Relaxed surfaces of NaCuS (R3m)

Miller indices refer to the conventional cell with roughly a = 3.9 Å, c = 11.7 Å. A slab's termination, or an adsorbate's site, needn't be the most stable one. Unless it was free, the lattice is the bulk crystal's, which may come from another functional.

A (01-18) slab (10 Cu, 10 Na and 10 S atoms), relaxed in r2SCAN+rVV10 with the first 12 atoms held:
30
Lattice="3.8752 0 0 0 9.9972 0 0 0 29.1622" pbc="T T F"
Cu 1.938 2.867 11.897
S 0 1.909 12.483
Na 0 7.054 12.778
Cu 0 9.86 13.393
S 1.938 8.902 13.979
Na 1.938 4.05 14.273
Cu 1.938 6.856 14.889
S 0 5.898 15.475
Na 0 1.046 15.769
Cu 0 3.852 16.385
S 1.938 2.894 16.971
Na 1.938 8.039 17.265
Na 1.938 5.85 8.174
Cu 0 0.189 8.561
S 1.938 1.161 8.603
Cu 1.938 8.718 8.689
S 0 7.611 8.92
Na 0 2.847 9.774
Cu 0 5.79 10.282
S 1.938 4.911 10.941
Na 1.938 0.106 11.246
Cu 1.938 0.866 17.897
S 0 9.871 18.45
Na 0 4.956 18.768
Cu 0 7.933 19.547
S 1.938 6.825 20.039
Na 1.938 1.789 20.445
Cu 1.938 4.631 20.861
S 0 3.619 21.268
Na 0 6.3 21.956
